Relaxed structures: amorphous In47Sn30Zr23 oxide

A learned potential made each cell by melting and quenching, and DFT then relaxed it at 0 K.

A cell of the glass, with its volume free (In16O62Sn11Zr8), relaxed in r2SCAN+rVV10:
97
Lattice="10.7219 0 0 0 10.7219 0 0 0 10.7219" pbc="T T T"
O 10.251 6.624 0.3
O 2.101 0.525 0.4
O 1.721 8.168 0.39
O 4.426 3.747 0.492
O 7.618 2.669 0.606
Sn 3.293 2.054 0.874
O 6.824 7.92 0.944
O 10.173 9.342 1.08
Zr 5.017 9.375 1.061
O 7.037 5.354 1.21
In 9.112 5.162 1.309
O 6.573 10.654 1.281
In 3.112 5.138 1.739
O 10.367 1.589 1.773
Zr 6.108 3.463 1.816
In 8.194 9.467 1.844
Sn 0.399 7.523 1.923
O 4.35 7.479 1.908
In 1.1 10.608 2.029
O 2.047 3.29 2.09
O 4.675 1.935 2.329
O 3.611 9.911 2.392
Zr 6.159 6.728 2.731
O 4.944 4.881 2.846
O 1.907 6.455 2.807
O 9.359 6.926 2.807
O 9.823 4.349 3.138
Sn 0.399 2.817 3.288
O 6.744 8.62 3.319
O 1.083 8.924 3.257
O 6.875 2.949 3.533
Zr 3.153 8.095 3.605
O 8.792 10.295 3.686
In 4.522 0.461 3.83
O 1.397 1.066 3.82
O 7.175 5.612 4.101
O 4.822 7.055 4.379
Sn 9.096 5.836 4.619
In 7.822 1.587 4.753
In 10.527 10.636 4.841
O 6.267 0.213 4.935
O 9.847 1.987 4.872
In 5.63 4.172 4.914
O 3.437 9.722 4.87
O 4.341 2.031 5.143
O 1.075 3.689 5.105
Sn 7.385 9.232 5.129
O 3.445 4.591 5.292
O 0.119 6.386 5.51
O 2.678 7.337 5.627
O 8.554 7.653 5.59
Sn 2.671 2.703 5.856
O 6.808 2.778 6.235
O 8.908 4.564 6.21
Zr 1.841 5.551 6.19
O 0.548 9.408 6.222
O 8.617 10.592 6.183
Sn 4.694 6.847 6.381
O 5.919 8.601 6.397
In 10.305 3.059 6.74
In 2.542 9.385 6.671
O 5.869 5.295 6.754
In 10.135 7.817 6.941
O 1.389 1.557 6.984
In 5.343 1.648 7.136
O 3.75 2.99 7.513
O 3.917 0.156 7.695
O 0.829 4.459 7.7
O 3.881 8.107 7.746
In 7.499 4.122 7.79
O 3.235 5.691 7.773
In 8.787 0.173 8.192
O 6.545 0.324 8.341
O 9.016 2.406 8.304
Sn 5.395 9.355 8.269
O 0.845 7.254 8.553
O 9.5 8.952 8.564
O 1.875 9.693 8.709
Sn 2.109 0.95 8.874
O 6.918 8.281 8.896
O 5.937 2.969 8.985
Zr 4.031 4.236 9.109
O 8.189 5.481 9.228
O 0.085 0.658 9.475
In 0.465 5.361 9.545
In 3.054 7.28 9.556
O 2.561 2.689 9.749
O 5.029 5.996 9.697
Zr 0.318 9.031 9.823
Sn 6.849 6.687 10.025
O 4.409 8.875 10.024
O 8.351 0.444 10.228
Sn 6.515 1.297 10.251
O 2.469 5.399 10.393
O 4.627 0.776 10.553
Zr 9.673 1.993 10.623
O 10.214 3.909 10.719

A cell of the glass, with its volume free (In18O65Sn11Zr8), relaxed in r2SCAN+rVV10:
102
Lattice="10.9216 0 0 0 10.9216 0 0 0 10.9216" pbc="T T T"
O 1.701 0.321 0.175
O 0.655 3.181 0.342
In 10.396 6.92 0.314
O 2.208 8.824 0.391
In 4.736 3.777 0.494
O 10.04 0.379 0.841
Sn 2.268 2.073 1.031
O 9.244 5.301 1.043
Sn 6.631 8.395 1.014
O 8.768 2.747 1.119
O 4.295 1.668 1.223
O 6.377 4.795 1.286
O 2.944 4.024 1.504
Zr 0.754 9.91 1.554
O 6.857 1.039 1.776
O 3.566 6.725 1.838
O 8.179 9.591 1.787
O 5.015 9.331 2.012
O 0.054 7.751 2.214
Sn 8.771 0.685 2.384
Sn 9.674 3.953 2.468
O 7.149 7.249 2.547
In 5.1 0.41 2.661
O 1.616 1.431 2.765
O 2.169 9.582 3.07
O 0.525 4.536 3.234
Sn 3.655 8.219 3.201
O 10.282 10.276 3.163
In 3.237 5.085 3.315
Sn 6.468 5.495 3.26
O 10.029 2.206 3.509
In 8.836 8.501 3.485
O 5.128 4.058 3.677
O 9.274 6.429 3.737
O 8.096 4.201 3.774
Sn 0.347 6.573 3.958
O 4.901 6.78 4.001
O 7.935 0.685 4.204
O 2.285 6.783 4.214
Sn 1.143 2.577 4.331
O 4.976 0.904 4.645
O 4.59 9.226 4.7
In 0.777 10.065 4.718
O 2.745 3.652 4.808
O 10.596 8.275 4.973
O 6.815 6.036 5.274
O 7.555 8.855 5.295
O 1.858 0.865 5.364
Sn 8.704 5.479 5.417
In 9.053 1.911 5.493
In 4.702 3.032 5.46
O 10.797 5.458 5.729
In 6.717 10.771 5.679
Zr 5.682 7.734 5.76
O 0.035 2.71 6.039
O 2.268 9.126 5.975
Zr 3.582 10.648 5.986
O 10.2 10.863 6.154
O 8.7 3.888 6.649
O 7.466 1.414 6.795
O 4.125 1.595 6.824
O 4.136 6.727 6.751
In 9.792 8.827 6.818
O 8.98 6.712 7.017
O 5.277 9.777 6.974
O 5.569 3.912 7.209
In 2.202 7.382 7.202
In 0.593 1.142 7.357
Zr 10.504 4.751 7.702
O 6.326 7.479 7.918
O 2.32 0.083 8.031
O 1.511 5.482 8.045
In 7.269 3.017 8.076
O 0.591 8.491 8.053
In 5.161 5.657 8.271
O 8.61 9.024 8.457
O 0.581 3.122 8.612
In 3.679 1.503 8.75
Sn 8.146 7.028 8.837
O 3.173 8.349 8.959
In 5.288 9.108 9
O 10.716 0.19 9.092
O 8.959 3.512 9.288
O 7.054 5.382 9.344
O 9.948 6.007 9.279
Zr 1.48 9.677 9.479
O 4.778 0.118 9.654
O 8.24 0.93 9.793
Zr 1.782 4.444 9.859
O 3.811 5.313 9.861
O 3.109 2.839 10.105
O 6.248 2.981 10.104
Zr 8.951 9.999 10.22
In 10.139 1.981 10.256
O 6.83 9.76 10.433
O 5.282 7.627 10.622
In 6.345 0.932 10.712
O 10.747 9.022 10.739
O 1.42 6.143 10.836
O 8.337 7.723 10.759
Sn 7.857 4.257 10.868
Zr 3.246 7.196 10.852

A cell of the glass, with its volume free (In16O62Sn10Zr9), relaxed in r2SCAN+rVV10:
97
Lattice="10.7668 0 0 0 10.7668 0 0 0 10.7668" pbc="T T T"
In 5.057 4.848 0.019
O 2.871 0.134 0.057
Zr 9.256 0.335 0.292
In 4.894 8.044 0.257
In 1.85 8.899 0.312
Zr 4.254 1.611 0.367
Sn 1.777 4.779 0.428
O 6.512 9.372 0.388
O 6.014 6.432 0.863
O 9.159 4.237 1.132
O 0.231 1.013 1.215
In 7.763 7.612 1.183
In 7.476 3.095 1.416
O 5.372 3.178 1.557
O 3.474 4.983 1.626
O 3.284 7.865 1.56
O 8.953 9.481 1.807
O 5.071 0.394 1.885
O 0.9 5.542 2.097
O 0.956 8.47 2.099
O 8.128 1.214 2.174
O 3.015 2.122 2.382
In 6.904 10.276 2.409
O 6.509 8.328 2.823
Zr 9.839 4.899 2.92
O 8.912 6.77 2.904
Zr 1.07 1.407 3.011
Zr 2.229 7.011 3.103
O 10.571 2.917 3.219
Sn 4.212 3.808 3.194
Sn 10.235 8.878 3.304
Sn 4.038 0.67 3.552
O 7.937 3.766 3.625
O 10.485 0.079 3.907
O 2.31 10.642 3.971
In 8.975 1.75 4.051
O 2.849 4.943 4.268
In 7.381 7.293 4.311
O 4.924 2.238 4.363
O 5.575 4.882 4.422
O 0.736 7.662 4.398
O 3.649 7.395 4.543
O 5.133 10.218 4.691
O 10.584 5.087 4.839
O 9.052 8.548 4.95
O 7.834 0.2 4.965
O 1.692 2.25 4.967
Zr 7.268 4.09 5.67
Zr 1.394 4.189 5.717
Sn 4.388 5.737 5.84
O 8.168 5.982 5.788
O 5.954 7.522 5.793
O 8.89 2.805 5.858
Sn 4.306 8.774 5.902
In 1.648 0.53 6.108
In 6.168 0.785 6.082
In 10.302 6.884 6.081
Sn 9.001 9.983 6.429
O 10.406 0.611 6.687
O 3.301 4.257 6.733
O 2.664 9.635 6.742
O 6.195 2.69 6.836
O 1.221 5.984 6.902
O 6.047 5.225 7.143
O 3.926 7.169 7.171
O 10.403 8.69 7.328
O 7.64 8.903 7.333
O 5.251 10.049 7.319
O 0.764 3.202 7.398
Sn 7.073 6.933 7.514
Sn 9.76 2.295 7.63
O 7.71 0.723 7.792
O 2.394 1.261 8.161
O 8.976 6.549 8.23
O 8.443 3.643 8.286
In 2.35 6.867 8.409
In 2.814 3.398 8.527
In 3.581 10.356 8.602
Zr 6.742 2.553 8.9
O 6.177 7.852 9.078
Zr 6.751 9.875 9.053
Sn 10 8.177 9.274
O 10.038 1.585 9.479
O 5.265 0.584 9.58
O 4.78 3.048 9.574
O 3.403 8.531 9.587
O 3.161 5.329 9.704
O 8.647 9.645 9.717
O 0.975 7.315 9.84
O 0.406 4.458 9.863
In 9.146 5.009 9.882
In 1.184 1.171 10.036
O 0.26 9.895 10.141
O 7.024 4.167 10.256
O 7.581 1.46 10.462
O 2.439 2.826 10.629
O 9.239 6.982 10.747

A cell of the glass, with its volume free (In18O65Sn11Zr8), relaxed in r2SCAN+rVV10:
102
Lattice="10.9382 0 0 0 10.9382 0 0 0 10.9382" pbc="T T T"
O 1.229 5.583 0.062
O 6.93 5.088 0.206
In 0.168 0.875 0.283
O 8.506 7.458 0.737
Sn 2.244 9.611 0.677
In 8.641 4.038 0.863
Sn 3.193 6.104 0.864
In 10.573 6.802 0.881
O 9.497 10.33 0.933
In 1.258 3.68 1.017
O 3.312 4.132 0.967
In 7.984 0.792 1.135
Sn 5.394 9.851 1.18
Sn 6.702 6.803 1.29
In 4.598 2.548 1.366
O 10.393 2.555 1.387
O 0.689 8.414 1.435
O 1.189 10.871 1.87
O 5.932 0.762 1.958
O 9.958 5.196 2
O 4.895 6.288 1.979
O 3.686 9.319 2.144
O 6.598 8.719 2.227
O 3.214 1.723 2.593
O 2.322 6.644 2.637
O 8.248 2.136 2.741
Sn 10.603 9.615 2.659
O 5.902 3.428 2.81
O 7.362 5.867 2.963
O 1.165 3.718 3.147
O 9.237 8.264 3.345
Zr 10.205 2.55 3.49
O 10.079 0.33 3.714
Sn 6.524 1.78 3.838
Zr 5.523 5.309 3.849
In 9.285 6.123 3.835
O 3.692 4.453 3.943
In 3.192 8.325 3.898
Sn 1.884 5.367 4.149
In 7.342 8.779 4.119
O 1.135 9.057 4.25
Zr 2.797 2.429 4.288
O 7.161 10.888 4.432
O 9.341 4.025 4.502
O 5.507 7.389 4.476
O 0.22 6.302 4.726
O 0.642 2.068 4.944
O 4.803 2.048 5.028
In 0.562 10.826 5.238
O 2.599 0.619 5.281
O 2.676 6.829 5.429
O 3.978 9.388 5.557
O 7.364 2.257 5.727
O 6.06 4.546 5.67
O 8.103 6.49 5.675
O 2.06 4.091 5.848
O 10.089 8.785 6.018
In 8.18 4.425 6.216
In 8.104 0.251 6.342
Zr 0.79 7.627 6.254
O 7.311 9.1 6.281
In 5.404 8.144 6.421
O 10.156 0.58 6.717
Sn 5.606 2.83 6.74
In 0.631 2.841 6.911
Zr 3.282 10.703 6.901
Sn 8.728 7.823 7.113
O 1.465 9.606 7.13
In 3.047 5.415 7.255
O 10.186 6.404 7.314
O 9.633 3.42 7.351
O 4.566 1.263 7.681
O 4.644 6.776 7.707
O 1.741 1.199 7.861
O 4.277 3.855 7.954
O 1.652 6.782 7.978
O 7.026 3.721 8.142
O 7.437 1.02 8.199
O 4.762 9.542 8.159
Sn 0.127 10.668 8.352
O 1.499 4.064 8.495
O 9.426 9.488 8.559
O 7.479 7.645 8.666
Sn 8.684 2.589 8.946
Zr 0.094 5.643 9.001
In 2.921 2.529 9.135
In 5.682 0.432 9.289
O 10.151 1.26 9.393
Zr 4.446 7.887 9.421
In 5.667 4.379 9.652
O 10.206 7.287 9.841
O 9.664 4.258 9.899
O 1.118 10.236 10.044
O 4.283 5.886 10.052
Zr 8.373 8.696 10.115
O 4.908 2.371 10.215
O 4.088 10.384 10.676
O 6.967 10.394 10.687
O 1.848 2.072 10.805
O 7.793 2.395 10.765
O 2.908 7.889 10.77
O 5.896 8.087 10.793

A cell of the glass, with its volume free (In16O62Sn11Zr8), relaxed in r2SCAN+rVV10:
97
Lattice="10.6068 0 0 0 10.6068 0 0 0 10.6068" pbc="T T T"
Sn 8.83 0.945 0.117
O 5.15 9.211 0.147
O 6.715 0.622 0.293
O 5.399 3.426 0.297
In 9.03 4.068 0.439
In 9.051 8.37 0.404
Sn 1.451 6.142 0.703
In 5.53 7.269 0.918
O 10.252 2.194 1.034
O 2.867 9.874 1.03
In 3.378 3.293 1.051
In 1.27 0.607 1.156
O 8.981 10.271 1.635
O 10.304 5.091 1.732
O 7.86 3.024 1.916
Sn 5.643 10.594 1.992
O 6.784 5.889 2.074
O 2.151 4.873 2.184
O 6.46 8.71 2.212
O 4.84 1.896 2.287
Sn 6.146 3.917 2.276
O 3.898 7.232 2.288
O 1.234 7.453 2.264
O 2.141 2.077 2.36
O 9.013 7.804 2.42
O 4.374 4.436 2.728
Sn 2.725 8.814 2.827
In 0.627 3.439 2.87
O 1.124 10.054 3.075
In 10.32 6.433 3.421
Zr 9.746 9.652 3.412
O 4.172 10.129 3.376
O 6.876 0.693 3.462
Sn 7.159 7.379 3.524
Zr 3.382 5.84 3.771
Zr 8.182 2.23 3.879
O 9.836 1.001 3.977
In 3.42 1.497 3.97
O 9.57 3.762 4.181
O 6.704 3.816 4.407
O 1.385 5.698 4.591
O 8.549 6.433 4.613
O 5.554 6.895 4.63
O 7.936 9.125 4.597
O 1.598 2.88 4.704
O 3.014 7.842 4.864
O 10.505 8.251 4.853
In 6.599 0.027 5.523
O 3.7 4.643 5.453
O 4.749 2.024 5.564
O 2.399 0.541 5.701
In 0.474 1.208 5.662
O 7.876 1.636 5.767
In 8.592 4.787 5.784
In 1.355 7.411 6.087
Sn 5.459 3.861 6.206
Zr 1.573 4.24 6.185
In 4.864 7.986 6.26
O 4.78 10.113 6.286
In 8.857 8.387 6.356
O 10.442 5.396 6.676
O 9.872 10.437 6.808
O 10.514 2.808 6.956
O 6.928 8.907 7.108
Zr 3.749 1.062 7.19
O 7.342 3.927 7.168
O 5.323 5.799 7.283
O 2.203 5.974 7.356
O 8.269 6.584 7.394
O 2.4 2.82 7.509
In 8.636 2.059 7.662
O 10.587 7.948 7.718
O 4.931 2.853 7.974
O 6.945 0.871 8.171
O 2.176 10.157 8.334
O 4.555 8.233 8.372
Sn 9.927 6.047 8.537
Zr 0.172 9.877 8.603
Sn 6.754 6.151 8.693
In 3.6 5.999 8.833
Zr 6.437 9.623 8.996
O 4.603 0.406 9.057
O 10.289 1.301 9.106
Zr 1.155 2.804 9.088
O 10.531 4.324 9.429
Sn 5.954 2.089 9.536
O 8.61 9.867 9.478
O 8.038 2.597 9.75
O 8.266 5.383 9.673
Sn 3.369 9.301 9.776
O 7.198 7.81 9.902
O 5.276 5.874 10.023
O 2.419 4.645 10.131
O 2.656 7.391 10.16
O 2.356 1.873 10.333
O 10.458 6.947 10.262
O 0.334 9.726 10.583

A cell of the glass, with its volume free (In18O65Sn11Zr8), relaxed in r2SCAN+rVV10:
102
Lattice="11.0377 0 0 0 11.0377 0 0 0 11.0377" pbc="T T T"
In 2.589 9.253 0.211
In 5.801 2.683 0.421
O 2.631 4.667 0.367
Sn 5.633 10.328 0.524
O 3.631 2.137 0.568
O 8.068 6.77 0.628
O 2.534 7.255 0.643
Sn 8.909 8.545 1.235
O 6.487 0.981 1.3
O 1.213 10.625 1.308
Sn 6.348 5.967 1.424
O 9.244 2.331 1.473
O 5.157 4.31 1.468
In 0.714 6.25 1.484
O 6.99 9.278 1.462
O 3.947 10.316 1.649
O 1.348 2.746 1.677
O 10.855 8.123 1.86
O 9.593 10.46 1.867
In 2.735 0.946 2.052
Zr 3.315 4.037 2.318
O 5.377 7.311 2.538
O 10.321 4.92 2.602
In 8.05 0.885 2.738
Sn 10.67 2.953 2.78
O 7.327 5.132 2.943
Sn 0.319 9.797 2.946
O 2.025 5.565 2.979
O 8.439 7.958 3.067
O 3.613 2.361 3.35
O 2.001 8.577 3.583
Sn 6.577 8.57 3.646
In 3.565 6.939 3.725
O 1.813 0.206 3.832
O 9.786 1.438 3.837
O 4.334 4.967 3.859
In 8.907 6.082 3.96
O 6.812 10.541 3.96
O 6.695 2.22 4.133
O 0.83 3.091 4.393
In 6.222 4.218 4.475
O 4.688 8.624 4.587
Sn 3.187 9.914 4.614
O 10.724 6.567 4.787
O 10.621 9.746 4.808
In 2.599 2.022 5.123
In 1.072 5.022 5.052
O 7.326 7.382 5.122
O 4.141 0.482 5.265
Sn 6.173 0.808 5.438
O 8.24 4.655 5.513
O 2.421 6.593 5.598
In 0.712 8.074 5.634
In 10.193 0.61 5.743
O 8.1 0.589 6.179
O 2.234 9.352 6.244
O 2.502 3.792 6.337
O 5.502 4.973 6.344
O 1.309 0.909 6.564
O 5.129 2.284 6.851
In 6.778 6.683 6.881
O 10.177 2.341 6.961
O 10.994 4.929 7.028
In 3.583 5.792 7.104
Zr 9.089 3.979 7.198
O 5.914 10.913 7.242
In 1.071 2.85 7.59
O 5.003 7.41 7.581
O 0.376 8.311 7.753
Zr 1.566 10.33 7.9
O 9.966 10.638 7.863
O 7.66 2.544 8.042
Zr 5.907 3.775 8.079
Zr 7.852 0.365 8.184
O 7.42 5.205 8.196
O 7.604 9.154 8.237
O 3.5 10.272 8.332
Zr 4.452 1.055 8.381
O 9.413 6.777 8.44
Sn 9.557 8.746 8.49
In 5.36 9.147 8.534
O 4.289 4.828 8.831
Zr 0.43 5.983 8.813
O 2.367 6.691 8.819
O 2.5 1.66 8.883
O 1.392 4.165 9.169
O 9.72 4.139 9.26
O 5.239 2.495 9.504
O 5.956 -0.001 9.656
O 1.181 10.005 9.851
O 8.721 0.816 10.05
In 8.482 5.697 10.01
Sn 3.613 6.097 10.325
O 0.082 1.935 10.422
Sn 9.165 2.682 10.532
O 4.56 8.941 10.491
O 9.557 9.133 10.458
Zr 1.947 2.843 10.584
O 10.816 6.136 10.677
O 5.545 6.337 10.69
O 7.512 3.853 10.828
In 10.599 10.959 10.906
